Relaxed structures from a DFT study of P substituting for W at the coincidence interface of tetragonal WSi2(110) with Si-terminated 3C-SiC(111)

They can include metastable forms and reference structures, such as a clean host or a free molecule. Learned potentials proposed many of the starting structures, and made any amorphous part.

A periodic cell (PSi54W26), relaxed in r2SCAN:
81
Lattice="9.6348 0 0 0 9.6348 0 4.8174 4.8174 11.7056" pbc="T T T"
W 3.21 3.226 0.046
W 6.402 3.227 0.046
W 9.623 3.213 0.05
W 3.215 6.412 0.041
W 6.399 6.413 0.041
W 9.624 6.406 0.038
W 3.246 9.63 0.036
W 6.367 9.631 0.035
P 9.622 0.545 0.516
Si 4.806 1.626 1.34
Si 1.613 4.835 1.339
Si 4.806 4.845 1.331
Si 7.999 4.836 1.339
Si 1.62 8.003 1.286
Si 4.807 8.011 1.342
Si 7.994 8.003 1.285
Si 1.735 1.673 1.398
Si 7.876 1.674 1.398
Si 9.624 6.442 2.645
Si 9.624 3.247 2.675
Si 3.225 3.256 2.683
Si 6.387 3.257 2.684
Si 3.193 6.444 2.653
Si 6.421 6.444 2.653
Si 3.213 9.643 2.654
Si 6.401 9.644 2.654
Si 9.625 9.704 2.766
W 8.027 8.056 3.922
W 11.222 8.055 3.922
W 4.806 1.628 3.954
W 7.995 1.645 3.968
W 11.253 1.644 3.968
W 4.806 4.844 3.963
W 8.015 4.838 3.951
W 11.233 4.837 3.951
W 4.807 8.041 3.951
Si 9.624 3.232 5.245
Si 3.199 6.446 5.24
Si 6.414 6.446 5.24
Si 9.624 6.444 5.227
Si 3.205 9.653 5.238
Si 6.409 9.654 5.237
Si 3.207 3.236 5.255
Si 6.406 3.236 5.256
Si 9.624 9.669 5.26
Si 8.018 8.046 6.549
Si 11.23 8.045 6.549
Si 4.807 4.836 6.582
Si 8.023 4.835 6.558
Si 11.225 4.835 6.558
Si 4.807 8.045 6.561
Si 4.807 11.251 6.562
Si 8.011 11.26 6.565
Si 11.237 11.26 6.565
W 9.624 6.447 7.83
W 6.415 9.646 7.842
W 9.624 9.648 7.844
W 12.833 9.645 7.842
W 6.413 12.86 7.849
W 9.624 12.858 7.84
W 12.834 12.859 7.849
W 6.419 6.437 7.853
W 12.829 6.437 7.853
Si 8.031 4.816 9.129
Si 11.217 4.816 9.129
Si 4.806 8.035 9.136
Si 8.016 8.041 9.13
Si 11.231 8.042 9.13
Si 4.806 11.247 9.136
Si 7.999 11.269 9.144
Si 11.249 11.269 9.144
Si 4.806 4.813 9.166
Si 6.465 6.429 10.439
Si 9.624 6.449 10.44
Si 12.782 6.43 10.44
Si 9.624 9.65 10.447
Si 9.624 12.836 10.447
Si 6.423 9.635 10.453
Si 12.825 9.635 10.453
Si 6.373 12.897 10.493
Si 12.875 12.897 10.493

A periodic cell (C36PSi84W23), relaxed in r2SCAN with the first 30 atoms held:
144
Lattice="9.0288 0 0 4.4595 7.8506 0 -0.4558 -0.2653 24.1476" pbc="T T T"
Si -0.055 -0.036 20.827
Si 7.448 2.585 20.827
Si 1.467 2.605 20.884
Si 4.468 2.589 20.877
Si 2.936 5.221 20.877
Si 5.922 5.197 20.877
Si 2.953 -0.04 21.004
Si 5.972 -0.029 20.993
Si 8.93 5.203 21.004
C 8.975 1.719 21.373
C 4.418 4.322 21.438
C 2.96 1.753 21.627
C 5.986 1.76 21.574
C 7.391 4.273 21.568
C 10.493 4.323 21.627
C 5.844 6.931 21.568
C 8.92 6.942 21.581
C 11.993 6.951 21.574
Si 8.912 1.683 23.246
Si 4.374 4.296 23.319
Si 4.36 1.635 23.593
W 6.633 2.965 23.634
Si 11.082 5.598 23.593
W 4.332 6.918 23.634
Si 2.108 0.339 23.692
Si 6.671 0.378 23.738
W 2.113 2.98 23.669
Si 8.842 4.28 23.692
Si 6.616 5.601 23.697
W 8.863 6.909 23.809
Si 1.464 2.565 1.689
Si 5.971 2.575 1.721
Si 8.21 3.837 1.739
Si 3.69 3.859 1.686
Si 3.701 6.474 1.718
Si 5.905 7.796 1.742
W 3.721 1.248 1.795
W 8.238 1.249 1.804
W 5.946 5.17 1.778
W 10.464 5.177 1.794
Si 8.196 6.479 1.806
Si 10.453 7.794 1.805
Si 2.612 0.568 4.017
Si 7.136 0.573 4.018
Si 4.849 1.869 4.018
Si 9.366 1.871 4.026
W 2.59 3.176 4.023
W 7.103 3.184 4.031
Si 4.84 4.492 4.004
Si 9.358 4.492 4.009
Si 7.071 5.79 4.018
Si 11.592 5.793 4.021
W 4.817 7.105 4.029
W 9.331 7.111 4.05
W 3.744 1.184 6.296
W 8.254 1.189 6.277
Si 1.475 2.504 6.285
Si 6 2.501 6.277
Si 3.712 3.803 6.274
Si 8.245 3.81 6.309
W 5.972 5.114 6.271
W 10.484 5.12 6.267
Si 3.704 6.427 6.288
Si 8.233 6.427 6.3
Si 5.942 7.726 6.291
Si 10.466 7.726 6.313
W 2.601 3.107 8.507
W 7.133 3.12 8.511
Si 4.824 4.441 8.519
Si 7.134 5.748 8.533
Si 11.579 5.712 8.541
W 4.82 7.045 8.524
Si 2.64 0.517 8.573
Si 7.149 0.487 8.615
Si 4.881 1.816 8.561
Si 9.39 1.815 8.579
W 9.361 7.049 8.601
Si 9.426 4.455 8.674
W 6.007 5.084 10.623
Si 8.197 3.72 10.746
Si 6.102 7.693 10.738
W 8.284 1.135 10.764
W 3.752 1.209 10.813
Si 6.048 2.507 10.793
Si 3.879 3.694 10.754
Si 4.006 6.512 10.912
Si 5.978 0.006 10.987
Si 1.486 2.408 11.009
Si 8.314 6.194 10.988
P 11.32 5.181 11.323
Si 5.922 5.259 13.168
Si -0.086 0.091 13.271
Si 3.018 0.135 13.28
Si 4.381 2.571 13.271
Si 7.484 2.619 13.289
Si 8.91 5.377 13.325
Si 5.971 0.009 13.364
Si 1.437 2.69 13.398
Si 2.902 5.284 13.449
C 5.928 7.037 13.844
C 5.951 1.779 13.923
C 4.429 4.36 13.896
C 7.439 4.395 13.895
C 8.971 1.801 14.017
C 10.395 4.438 14.008
C 11.95 7.031 14.014
C 8.92 7.067 14.042
C 2.911 1.811 14.07
Si 5.95 1.768 15.841
Si 4.434 4.37 15.802
Si 7.446 4.388 15.817
Si 5.927 7.012 15.788
Si 2.938 1.779 15.911
Si 8.966 1.775 15.891
Si 10.428 4.402 15.893
Si 8.925 7.02 15.895
Si 11.939 7.009 15.88
C 4.43 6.114 16.442
C 1.442 0.881 16.504
C 4.455 0.901 16.532
C 7.452 0.896 16.493
C 2.93 3.531 16.495
C 5.938 3.511 16.452
C 8.938 3.518 16.51
C 7.421 6.128 16.483
C 10.429 6.141 16.533
Si 5.94 3.49 18.342
Si 4.425 6.101 18.337
Si 1.448 0.867 18.382
Si 4.456 0.864 18.418
Si 7.453 0.869 18.37
Si 2.939 3.502 18.369
Si 8.95 3.496 18.387
Si 7.429 6.109 18.396
Si 10.424 6.116 18.421
C -0.062 -0.015 18.96
C 1.448 2.622 19
C 4.442 2.609 19.001
C 7.441 2.613 18.966
C 2.913 5.241 19.003
C 5.928 5.226 18.993
C 2.94 -0.002 19.071
C 5.97 0.003 19.076
C 8.93 5.217 19.073

A periodic cell (C36PSi84W23), relaxed in r2SCAN with the first 30 atoms held:
144
Lattice="9.0288 0 0 4.4595 7.8506 0 -0.4558 -0.2653 24.1476" pbc="T T T"
Si -0.055 -0.036 20.827
Si 7.448 2.585 20.827
Si 1.467 2.605 20.884
Si 4.468 2.589 20.877
Si 2.936 5.221 20.877
Si 5.922 5.197 20.877
Si 2.953 -0.04 21.004
Si 5.972 -0.029 20.993
Si 8.93 5.203 21.004
C 8.975 1.719 21.373
C 4.418 4.322 21.438
C 2.96 1.753 21.627
C 5.986 1.76 21.574
C 7.391 4.273 21.568
C 10.493 4.323 21.627
C 5.844 6.931 21.568
C 8.92 6.942 21.581
C 11.993 6.951 21.574
Si 8.912 1.683 23.246
Si 4.374 4.296 23.319
Si 4.36 1.635 23.593
W 6.633 2.965 23.634
Si 11.082 5.598 23.593
W 4.332 6.918 23.634
Si 2.108 0.339 23.692
Si 6.671 0.378 23.738
W 2.113 2.98 23.669
Si 8.842 4.28 23.692
Si 6.616 5.601 23.697
W 8.863 6.909 23.809
Si 1.432 -0.016 1.745
Si 5.959 2.615 1.725
Si 10.482 2.602 1.691
Si 3.677 3.896 1.689
Si 8.194 3.876 1.747
Si 3.689 6.513 1.724
Si 5.979 -0.018 1.805
W 3.71 1.286 1.804
W 8.225 1.288 1.81
W 5.933 5.21 1.787
W 10.451 5.213 1.804
Si 8.183 6.52 1.809
Si 2.594 0.645 4.022
Si 7.117 0.649 4.018
Si 4.826 1.945 4.026
Si 9.341 1.944 4.028
W 2.564 3.254 4.045
W 7.076 3.26 4.046
Si 4.817 4.564 4.016
Si 9.334 4.566 4.022
Si 7.045 5.862 4.021
Si 11.568 5.865 4.024
W 4.798 7.173 4.045
W 9.312 7.181 4.068
Si 1.458 -0.008 6.285
Si 5.977 -0.009 6.316
W 3.712 1.304 6.309
W 8.222 1.303 6.294
Si 1.446 2.609 6.302
Si 5.97 2.609 6.313
Si 3.67 3.9 6.291
Si 8.195 3.908 6.305
W 5.941 5.215 6.316
W 10.453 5.215 6.31
Si 3.672 6.536 6.287
Si 8.203 6.539 6.301
Si 4.78 4.571 8.519
Si 7.087 5.914 8.531
W 4.792 7.204 8.533
Si 7.136 0.628 8.602
Si 2.588 0.654 8.584
Si 4.835 1.947 8.607
Si 9.338 1.911 8.552
W 2.519 3.237 8.594
W 7.098 3.236 8.635
Si 9.335 4.58 8.605
Si 11.571 5.886 8.578
W 9.343 7.213 8.563
W 5.924 5.275 10.622
Si 1.389 -0.013 10.832
W 3.723 1.367 10.832
Si 3.624 4.06 10.778
W 10.431 5.291 10.826
Si 3.734 6.62 10.834
Si 8.117 6.69 10.802
Si 5.732 2.825 10.869
Si 8.18 4.293 10.878
Si 5.939 -0.04 11.015
P 7.923 2.08 10.961
Si 1.547 2.729 11.1
Si 5.943 5.2 13.16
Si -0.008 -0.076 13.252
Si 3.031 0.023 13.311
Si 4.395 2.513 13.262
Si 2.825 5.184 13.263
Si 9.05 5.215 13.297
Si 5.994 -0.029 13.359
Si 1.437 2.584 13.428
Si 7.454 2.587 13.366
C 4.41 4.312 13.829
C 8.948 1.669 13.937
C 7.474 4.346 13.89
C 5.971 6.938 13.902
C 11.962 6.927 13.936
C 5.95 1.72 13.956
C 8.959 6.949 13.986
C 2.931 1.71 14.066
C 10.453 4.302 14.08
Si 4.426 4.32 15.764
Si 7.46 4.336 15.818
Si 5.942 6.942 15.811
Si 11.947 6.933 15.836
Si 2.951 1.711 15.912
Si 5.952 1.712 15.852
Si 8.961 1.692 15.863
Si 10.461 4.323 15.918
Si 8.942 6.944 15.868
C 5.939 3.466 16.433
C 4.433 6.056 16.431
C 1.445 0.824 16.495
C 4.464 0.829 16.52
C 7.453 0.823 16.473
C 8.947 3.443 16.492
C 2.956 3.461 16.505
C 7.442 6.071 16.49
C 10.444 6.077 16.52
Si 5.941 3.461 18.334
Si 4.426 6.066 18.332
Si 1.45 0.836 18.38
Si 4.461 0.823 18.415
Si 7.457 0.829 18.361
Si 2.952 3.463 18.373
Si 8.954 3.453 18.379
Si 7.44 6.074 18.399
Si 10.432 6.081 18.413
C -0.059 -0.046 18.955
C 1.453 2.591 18.996
C 4.452 2.573 19
C 7.441 2.58 18.954
C 2.918 5.208 18.999
C 5.931 5.199 18.987
C 2.943 -0.032 19.066
C 5.975 -0.031 19.071
C 8.938 5.182 19.066

A periodic cell (C36PSi84W23), relaxed in r2SCAN with the first 30 atoms held:
144
Lattice="9.0288 0 0 4.4595 7.8506 0 -0.4558 -0.2653 24.1476" pbc="T T T"
Si -0.055 -0.036 20.827
Si 7.448 2.585 20.827
Si 1.467 2.605 20.884
Si 4.468 2.589 20.877
Si 2.936 5.221 20.877
Si 5.922 5.197 20.877
Si 2.953 -0.04 21.004
Si 5.972 -0.029 20.993
Si 8.93 5.203 21.004
C 8.975 1.719 21.373
C 4.418 4.322 21.438
C 2.96 1.753 21.627
C 5.986 1.76 21.574
C 7.391 4.273 21.568
C 10.493 4.323 21.627
C 5.844 6.931 21.568
C 8.92 6.942 21.581
C 11.993 6.951 21.574
Si 8.912 1.683 23.246
Si 4.374 4.296 23.319
Si 4.36 1.635 23.593
W 6.633 2.965 23.634
Si 11.082 5.598 23.593
W 4.332 6.918 23.634
Si 2.108 0.339 23.692
Si 6.671 0.378 23.738
W 2.113 2.98 23.669
Si 8.842 4.28 23.692
Si 6.616 5.601 23.697
W 8.863 6.909 23.809
Si 5.944 2.6 1.713
Si 10.469 2.589 1.684
Si 3.664 3.883 1.683
Si 8.183 3.862 1.734
Si 3.675 6.499 1.713
Si 5.879 7.822 1.734
W 3.696 1.271 1.792
W 8.212 1.274 1.802
W 5.919 5.195 1.772
W 10.438 5.2 1.791
Si 8.17 6.506 1.797
Si 10.428 7.819 1.802
Si 2.564 0.617 3.997
Si 7.09 0.622 4.012
Si 4.799 1.918 4.008
Si 9.318 1.919 4.018
W 2.541 3.229 4.026
W 7.054 3.224 4.02
Si 4.789 4.537 3.989
Si 9.31 4.539 3.997
Si 7.018 5.835 4.007
Si 11.545 5.839 4.008
W 4.766 7.156 4.02
W 9.284 7.154 4.046
W 5.899 5.183 6.247
Si 5.926 -0.056 6.285
Si 1.421 -0.049 6.256
W 3.67 1.256 6.274
W 8.187 1.26 6.303
Si 1.42 2.577 6.277
Si 5.922 2.574 6.259
Si 3.652 3.875 6.304
Si 8.166 3.874 6.256
W 10.412 5.185 6.274
Si 3.642 6.492 6.258
Si 8.152 6.495 6.291
Si 4.762 1.889 8.502
W 2.53 3.222 8.539
W 7.043 3.2 8.488
Si 6.965 5.804 8.49
Si 11.502 5.821 8.501
W 4.739 7.157 8.487
Si 2.542 0.596 8.554
Si 7.046 0.595 8.595
Si 9.321 1.92 8.585
Si 9.28 4.53 8.554
Si 4.825 4.559 8.626
W 9.231 7.123 8.569
Si 5.915 2.45 10.617
Si 12.559 6.544 10.616
Si 1.396 0.019 10.741
Si 8.214 3.816 10.741
Si 3.65 3.875 10.732
W 3.698 1.26 10.798
W 8.198 1.264 10.779
W 10.429 5.207 10.798
Si 8.37 6.622 10.973
Si 6 -0.013 11.08
Si 1.455 2.596 11.147
P 6.476 5.524 11.245
Si -0.042 0.057 13.286
Si 3.075 0.093 13.292
Si 4.456 2.537 13.258
Si 7.535 2.551 13.287
Si 2.884 5.237 13.258
Si 9.106 5.243 13.292
Si 6.026 0.002 13.394
Si 6.061 5.279 13.387
Si 1.486 2.615 13.467
C 4.488 4.363 13.786
C 7.557 4.337 13.913
C 5.982 7.045 13.913
C 5.998 1.755 13.962
C 8.98 6.978 13.996
C 11.995 6.964 13.963
C 9.012 1.742 14.062
C 2.996 1.765 14.086
C 10.521 4.348 14.086
Si 7.514 4.348 15.837
Si 4.473 4.354 15.778
Si 5.97 7.002 15.837
Si 2.998 1.744 15.927
Si 5.988 1.738 15.851
Si 9.002 1.735 15.918
Si 10.504 4.361 15.927
Si 8.969 6.971 15.874
Si 11.976 6.963 15.851
C 5.978 3.492 16.437
C 4.467 6.089 16.437
C 1.49 0.865 16.529
C 4.502 0.853 16.532
C 7.485 0.852 16.493
C 3 3.497 16.508
C 8.995 3.484 16.529
C 7.464 6.095 16.489
C 10.472 6.108 16.532
Si 5.963 3.476 18.339
Si 4.446 6.083 18.339
Si 4.483 0.837 18.421
Si 7.474 0.846 18.37
Si 1.476 0.854 18.399
Si 2.977 3.483 18.379
Si 8.978 3.477 18.399
Si 7.457 6.091 18.403
Si 10.449 6.1 18.421
C -0.04 -0.03 18.959
C 1.476 2.61 19.005
C 4.471 2.587 19.002
C 7.461 2.596 18.959
C 2.936 5.225 19.002
C 5.948 5.212 18.99
C 2.963 -0.019 19.075
C 5.993 -0.016 19.08
C 8.954 5.201 19.075

A periodic cell (C36PSi84W23), relaxed in r2SCAN with the first 30 atoms held:
144
Lattice="9.0288 0 0 4.4595 7.8506 0 -0.4558 -0.2653 24.1476" pbc="T T T"
Si -0.055 -0.036 20.827
Si 7.448 2.585 20.827
Si 1.467 2.605 20.884
Si 4.468 2.589 20.877
Si 2.936 5.221 20.877
Si 5.922 5.197 20.877
Si 2.953 -0.04 21.004
Si 5.972 -0.029 20.993
Si 8.93 5.203 21.004
C 8.975 1.719 21.373
C 4.418 4.322 21.438
C 2.96 1.753 21.627
C 5.986 1.76 21.574
C 7.391 4.273 21.568
C 10.493 4.323 21.627
C 5.844 6.931 21.568
C 8.92 6.942 21.581
C 11.993 6.951 21.574
Si 8.912 1.683 23.246
Si 4.374 4.296 23.319
Si 4.36 1.635 23.593
W 6.633 2.965 23.634
Si 11.082 5.598 23.593
W 4.332 6.918 23.634
Si 2.108 0.339 23.692
Si 6.671 0.378 23.738
W 2.113 2.98 23.669
Si 8.842 4.28 23.692
Si 6.616 5.601 23.697
W 8.863 6.909 23.809
Si 5.954 2.607 1.713
Si 10.478 2.594 1.689
Si 3.674 3.888 1.684
Si 8.193 3.869 1.738
Si 3.685 6.504 1.713
Si 5.888 7.828 1.737
W 3.702 1.283 1.79
W 8.222 1.281 1.806
W 5.929 5.202 1.778
W 10.451 5.201 1.79
Si 8.18 6.511 1.799
Si 10.434 7.823 1.805
Si 2.585 0.623 4.004
Si 7.101 0.629 4.023
Si 4.821 1.927 4
Si 9.33 1.926 4.024
W 7.072 3.239 4.024
Si 4.813 4.552 4.001
Si 9.325 4.554 4.005
Si 7.049 5.853 4.024
Si 11.563 5.855 4
W 4.787 7.165 4.024
W 9.302 7.165 4.032
W 2.558 3.239 4.05
Si 5.919 -0.059 6.278
Si 1.446 -0.042 6.264
W 3.702 1.276 6.288
W 8.188 1.262 6.308
Si 1.43 2.583 6.29
Si 5.958 2.576 6.263
Si 3.678 3.891 6.281
Si 8.185 3.893 6.264
W 5.927 5.2 6.265
W 10.445 5.204 6.288
Si 3.661 6.523 6.263
Si 8.223 6.536 6.37
Si 2.6 0.647 8.519
Si 4.785 2 8.526
W 2.566 3.245 8.547
W 7.075 3.226 8.514
Si 4.821 4.557 8.499
Si 9.353 4.556 8.519
Si 11.608 5.788 8.526
Si 7.078 5.87 8.483
W 4.777 7.174 8.514
Si 9.37 1.949 8.603
Si 7.177 0.673 8.681
P 9.588 7.332 9.393
W 5.981 5.232 10.63
Si 1.499 0.003 10.748
Si 8.249 3.919 10.748
W 3.801 1.26 10.781
W 8.3 1.327 10.82
Si 5.999 2.668 10.841
Si 3.691 3.9 10.795
W 10.478 5.301 10.781
Si 3.759 6.515 10.839
Si 1.506 2.627 11.078
Si 8.082 6.456 11.122
Si 6.191 0.1 11.242
Si 5.957 5.218 13.169
Si -0.046 0.048 13.28
Si 3.047 0.022 13.335
Si 4.431 2.531 13.265
Si 7.525 2.553 13.28
Si 2.866 5.219 13.264
Si 9.03 5.255 13.335
Si 1.469 2.606 13.433
Si 5.996 -0.014 13.49
C 4.431 4.33 13.834
C 7.485 4.343 13.875
C 5.951 6.979 13.875
C 5.981 1.754 13.982
C 11.985 6.95 13.982
C 2.967 1.728 14.053
C 9.001 1.735 14.055
C 10.474 4.343 14.053
C 8.96 6.966 14.058
Si 4.444 4.337 15.77
Si 7.474 4.346 15.809
Si 5.947 6.968 15.809
Si 2.972 1.723 15.912
Si 5.973 1.738 15.866
Si 8.988 1.727 15.911
Si 10.473 4.349 15.912
Si 8.95 6.96 15.917
Si 11.967 6.951 15.866
C 5.954 3.488 16.444
C 4.451 6.07 16.444
C 1.47 0.84 16.514
C 7.471 0.844 16.496
C 4.482 0.851 16.54
C 2.967 3.478 16.497
C 8.963 3.479 16.514
C 7.442 6.082 16.494
C 10.46 6.093 16.54
Si 5.951 3.473 18.339
Si 4.437 6.075 18.339
Si 1.464 0.843 18.389
Si 4.47 0.836 18.426
Si 7.465 0.841 18.372
Si 2.958 3.472 18.371
Si 8.963 3.472 18.389
Si 7.442 6.082 18.404
Si 10.441 6.089 18.426
C -0.049 -0.038 18.961
C 1.46 2.601 19
C 4.458 2.585 19.003
C 7.45 2.591 18.96
C 2.927 5.215 19.003
C 5.938 5.207 18.996
C 2.952 -0.025 19.076
C 5.983 -0.022 19.08
C 8.943 5.195 19.076

A periodic cell (C36PSi84W23), relaxed in r2SCAN with the first 30 atoms held:
144
Lattice="9.0288 0 0 4.4595 7.8506 0 -0.4558 -0.2653 24.1476" pbc="T T T"
Si -0.055 -0.036 20.827
Si 7.448 2.585 20.827
Si 1.467 2.605 20.884
Si 4.468 2.589 20.877
Si 2.936 5.221 20.877
Si 5.922 5.197 20.877
Si 2.953 -0.04 21.004
Si 5.972 -0.029 20.993
Si 8.93 5.203 21.004
C 8.975 1.719 21.373
C 4.418 4.322 21.438
C 2.96 1.753 21.627
C 5.986 1.76 21.574
C 7.391 4.273 21.568
C 10.493 4.323 21.627
C 5.844 6.931 21.568
C 8.92 6.942 21.581
C 11.993 6.951 21.574
Si 8.912 1.683 23.246
Si 4.374 4.296 23.319
Si 4.36 1.635 23.593
W 6.633 2.965 23.634
Si 11.082 5.598 23.593
W 4.332 6.918 23.634
Si 2.108 0.339 23.692
Si 6.671 0.378 23.738
W 2.113 2.98 23.669
Si 8.842 4.28 23.692
Si 6.616 5.601 23.697
W 8.863 6.909 23.809
Si 5.952 2.603 1.723
Si 10.474 2.591 1.683
Si 3.67 3.886 1.687
Si 8.188 3.865 1.743
Si 3.683 6.503 1.716
Si 5.881 7.823 1.744
W 3.702 1.274 1.799
W 8.213 1.283 1.801
W 5.929 5.193 1.774
W 10.445 5.204 1.799
Si 8.177 6.507 1.8
Si 10.434 7.823 1.804
Si 2.571 0.619 4.023
Si 7.106 0.622 4.011
Si 4.805 1.919 4.022
Si 9.334 1.922 4.014
W 2.552 3.231 4.023
Si 4.798 4.549 3.998
Si 9.329 4.548 4.012
Si 7.031 5.845 4
Si 11.568 5.853 4.039
W 4.781 7.156 4.012
W 9.297 7.163 4.047
W 7.065 3.235 4.055
Si 1.391 -0.069 6.266
Si 5.962 -0.046 6.28
W 3.662 1.258 6.317
W 8.207 1.272 6.292
Si 1.434 2.567 6.273
Si 5.933 2.572 6.291
Si 3.649 3.88 6.27
Si 8.197 3.89 6.28
W 5.921 5.192 6.272
W 10.44 5.194 6.286
Si 8.174 6.522 6.277
Si 3.7 6.527 6.382
Si 9.283 1.999 8.537
W 7.072 3.241 8.524
Si 4.785 4.547 8.475
Si 7.114 5.789 8.462
W 9.3 7.173 8.533
Si 7.111 0.629 8.567
Si 4.841 1.934 8.59
W 2.534 3.211 8.556
Si 9.346 4.559 8.564
Si 11.544 5.852 8.562
Si 2.658 0.67 8.694
P 5.081 7.365 9.248
W 5.921 5.294 10.605
W 8.284 1.222 10.752
Si 5.997 2.641 10.796
Si 3.697 3.899 10.77
Si 8.197 3.915 10.767
W 10.455 5.237 10.807
Si 8.22 6.527 10.804
W 3.784 1.312 10.88
Si 6.004 -0.01 11.046
Si 3.639 6.441 11.043
Si 1.465 2.637 11.111
Si 1.639 0.024 11.177
Si 5.969 5.228 13.165
Si -0.033 0.022 13.308
Si 4.424 2.533 13.266
Si 7.506 2.56 13.275
Si 2.89 5.232 13.304
Si 9.068 5.245 13.276
Si 6.007 -0.001 13.381
Si 3.056 0.066 13.354
Si 1.473 2.617 13.447
C 4.449 4.336 13.84
C 7.505 4.352 13.844
C 5.969 6.975 13.905
C 5.979 1.749 13.961
C 8.99 1.732 14.029
C 8.972 6.967 13.998
C 11.973 6.969 13.988
C 2.964 1.749 14.094
C 10.487 4.351 14.068
Si 5.976 1.734 15.848
Si 4.452 4.341 15.775
Si 7.483 4.35 15.794
Si 5.954 6.969 15.828
Si 2.974 1.736 15.932
Si 8.984 1.727 15.902
Si 10.482 4.355 15.919
Si 8.958 6.963 15.877
Si 11.961 6.961 15.868
C 5.964 3.487 16.432
C 4.449 6.076 16.446
C 1.468 0.847 16.517
C 4.487 0.848 16.529
C 7.471 0.85 16.496
C 2.975 3.488 16.512
C 8.968 3.479 16.504
C 7.454 6.085 16.485
C 10.458 6.1 16.537
Si 5.956 3.474 18.332
Si 4.437 6.078 18.34
Si 1.463 0.847 18.391
Si 4.474 0.834 18.419
Si 7.466 0.844 18.372
Si 2.962 3.478 18.378
Si 8.965 3.473 18.385
Si 7.448 6.084 18.398
Si 10.44 6.094 18.423
C -0.049 -0.035 18.962
C 1.463 2.604 19.001
C 4.462 2.585 19
C 7.452 2.594 18.96
C 2.927 5.22 19.005
C 5.941 5.208 18.991
C 2.954 -0.023 19.072
C 5.985 -0.02 19.08
C 8.945 5.196 19.074

A periodic cell (C36PSi84W23), relaxed in r2SCAN with the first 30 atoms held:
144
Lattice="9.0288 0 0 4.4595 7.8506 0 -0.4558 -0.2653 24.1476" pbc="T T T"
Si -0.055 -0.036 20.827
Si 7.448 2.585 20.827
Si 1.467 2.605 20.884
Si 4.468 2.589 20.877
Si 2.936 5.221 20.877
Si 5.922 5.197 20.877
Si 2.953 -0.04 21.004
Si 5.972 -0.029 20.993
Si 8.93 5.203 21.004
C 8.975 1.719 21.373
C 4.418 4.322 21.438
C 2.96 1.753 21.627
C 5.986 1.76 21.574
C 7.391 4.273 21.568
C 10.493 4.323 21.627
C 5.844 6.931 21.568
C 8.92 6.942 21.581
C 11.993 6.951 21.574
Si 8.912 1.683 23.246
Si 4.374 4.296 23.319
Si 4.36 1.635 23.593
W 6.633 2.965 23.634
Si 11.082 5.598 23.593
W 4.332 6.918 23.634
Si 2.108 0.339 23.692
Si 6.671 0.378 23.738
W 2.113 2.98 23.669
Si 8.842 4.28 23.692
Si 6.616 5.601 23.697
W 8.863 6.909 23.809
Si 1.46 2.598 1.688
Si 5.963 2.609 1.717
Si 3.682 3.892 1.679
Si 8.2 3.873 1.739
Si 3.691 6.508 1.722
Si 5.893 7.829 1.738
W 3.716 1.276 1.8
W 8.227 1.284 1.808
W 5.938 5.205 1.786
W 10.454 5.213 1.8
Si 8.189 6.515 1.808
Si 10.442 7.826 1.808
Si 2.592 0.633 4.007
Si 7.124 0.638 4.019
Si 4.834 1.938 4.012
Si 9.348 1.935 4.02
W 2.572 3.25 4.016
W 7.091 3.247 4.037
Si 4.819 4.554 4.016
Si 9.345 4.557 4.013
Si 7.051 5.853 4.012
Si 11.577 5.85 4.032
W 4.796 7.17 4.035
W 9.323 7.164 4.087
Si 1.494 2.562 6.211
Si 1.466 -0.021 6.291
Si 5.981 -0.011 6.322
W 3.716 1.284 6.283
W 8.255 1.299 6.307
Si 5.966 2.592 6.28
Si 3.712 3.864 6.294
Si 8.188 3.895 6.284
W 5.941 5.217 6.263
Si 3.689 6.52 6.293
Si 8.188 6.529 6.302
W 10.477 5.159 6.38
W 7.02 3.272 8.517
Si 4.792 4.545 8.491
Si 6.967 5.946 8.532
W 4.779 7.225 8.527
W 9.306 7.183 8.543
Si 2.641 0.65 8.594
Si 7.049 0.699 8.649
Si 4.722 2.007 8.588
Si 9.227 1.97 8.623
P 10.964 3.615 8.587
Si 9.054 4.715 8.608
Si 11.549 6.039 8.596
W 5.901 5.204 10.632
Si 1.463 -0.005 10.825
W 3.703 1.25 10.838
W 8.22 1.304 10.806
Si 5.941 2.619 10.832
Si 3.659 3.825 10.802
W 10.453 5.172 10.751
Si 3.7 6.499 10.849
Si 8.141 6.507 10.834
Si 8.162 3.892 10.856
Si 5.973 -0.027 11.011
Si 1.457 2.57 11.231
Si 5.926 5.208 13.158
Si -0.087 0.029 13.284
Si 3.009 0.049 13.294
Si 4.385 2.511 13.281
Si 7.488 2.53 13.286
Si 2.821 5.197 13.266
Si 9.025 5.217 13.304
Si 5.964 -0.027 13.36
Si 1.435 2.586 13.513
C 4.398 4.317 13.831
C 7.461 4.328 13.857
C 11.933 6.94 13.948
C 5.924 6.974 13.859
C 5.945 1.722 13.951
C 8.929 6.951 13.981
C 2.941 1.714 14.107
C 8.954 1.709 14.077
C 10.445 4.331 14.092
Si 5.947 1.714 15.845
Si 4.416 4.326 15.767
Si 7.454 4.333 15.797
Si 11.932 6.942 15.843
Si 5.925 6.962 15.795
Si 2.952 1.712 15.939
Si 8.956 1.71 15.924
Si 10.451 4.341 15.931
Si 8.929 6.949 15.867
C 5.933 3.471 16.428
C 4.424 6.065 16.428
C 1.444 0.828 16.524
C 4.465 0.829 16.536
C 7.441 0.828 16.497
C 2.947 3.47 16.516
C 8.938 3.466 16.521
C 7.424 6.074 16.473
C 10.431 6.089 16.534
Si 5.938 3.464 18.329
Si 4.421 6.071 18.329
Si 1.449 0.836 18.392
Si 4.46 0.823 18.421
Si 7.448 0.832 18.371
Si 2.947 3.468 18.378
Si 8.948 3.465 18.39
Si 7.431 6.077 18.39
Si 10.425 6.088 18.42
C -0.063 -0.044 18.963
C 1.449 2.596 19.005
C 4.449 2.576 19.003
C 7.436 2.584 18.962
C 2.914 5.213 19.003
C 5.926 5.201 18.988
C 2.941 -0.032 19.076
C 5.971 -0.028 19.086
C 8.93 5.19 19.075
